Relaxed crystal structures

CaF2 (I4/mmm), relaxed in r2SCAN:
{"group": "I4/mmm", "cell": {"a": 3.173, "c": 7.028}, "sites": [["Ca", "2a", 0, 0, 0], ["F", "4e", 0, 0, 0.3399]]}

CaF2 (P63/m), relaxed in r2SCAN:
{"group": "P6_3/m", "cell": {"a": 9.249, "c": 3.389}, "sites": [["Ca", "6h", 0.2831, 0.4168, 0.25], ["F", "6h", 0.5299, 0.3847, 0.25], ["F", "6h", 0.2593, -0.0037, 0.25]]}

CaF2 (C2/m), relaxed in r2SCAN:
{"group": "C2/m", "cell": {"a": 13.088, "b": 3.69, "c": 9.48, "beta": 119.31}, "sites": [["Ca", "4i", 0.1094, 0.5, 0.4227], ["Ca", "4i", 0.3232, 0.5, 0.1896], ["F", "4i", 0.0252, 0, 0.2759], ["F", "4i", 0.2115, 0, 0.0693], ["F", "4i", 0.2213, 0, 0.592], ["F", "4i", 0.412, 0, 0.3528]]}

CaF2 (P6/mmm), relaxed in r2SCAN:
{"group": "P6/mmm", "cell": {"a": 7.214, "c": 2.975}, "sites": [["Ca", "3f", 0.5, 0, 0], ["F", "6m", 0.215, 0.43, 0.5]]}
